Relaxed crystal structures

SrCa2Si6 (C2/m), relaxed in r2SCAN:
{"group": "C2/m", "cell": {"a": 12.103, "b": 3.92, "c": 8.4, "beta": 92.46}, "sites": [["Sr", "2a", 0, 0, 0], ["Ca", "4i", 0.3295, 0, 0.6673], ["Si", "4i", 0.0855, 0, 0.5769], ["Si", "4i", 0.2539, 0, 0.084], ["Si", "4i", 0.4171, 0, 0.2586]]}

SrCa2Ir (Cmcm), relaxed in r2SCAN:
{"group": "Cmcm", "cell": {"a": 4.271, "b": 12.529, "c": 9.312}, "sites": [["Sr", "4c", 0, 0.0737, 0.25], ["Ca", "8f", 0, 0.3417, 0.0683], ["Ir", "4c", 0, 0.7522, 0.25]]}

SrCa2Ga2Si2 (Immm), relaxed in r2SCAN:
{"group": "Immm", "cell": {"a": 4.087, "b": 4.614, "c": 18.236}, "sites": [["Sr", "2a", 0, 0, 0], ["Ca", "4j", 0.5, 0, 0.1853], ["Ga", "4i", 0, 0, 0.4319], ["Si", "4j", 0.5, 0, 0.3564]]}

SrCa2Ga4 (Immm), relaxed in r2SCAN:
{"group": "Immm", "cell": {"a": 4.286, "b": 4.599, "c": 18.558}, "sites": [["Sr", "2a", 0, 0, 0], ["Ca", "4j", 0.5, 0, 0.1855], ["Ga", "4i", 0, 0, 0.4318], ["Ga", "4j", 0.5, 0, 0.3603]]}

SrCa2Ag4 (Immm), relaxed in r2SCAN:
{"group": "Immm", "cell": {"a": 4.101, "b": 4.618, "c": 19.817}, "sites": [["Sr", "2a", 0, 0, 0], ["Ca", "4j", 0.5, 0, 0.3116], ["Ag", "4i", 0, 0, 0.4306], ["Ag", "4j", 0.5, 0, 0.1487]]}

SrCa2Ir (Pnma), relaxed in r2SCAN:
{"group": "Pnma", "cell": {"a": 8.053, "b": 9.398, "c": 6.425}, "sites": [["Sr", "4c", 0.0376, 0.25, 0.8803], ["Ca", "8d", 0.164, 0.0665, 0.3526], ["Ir", "4c", 0.8777, 0.25, 0.4285]]}
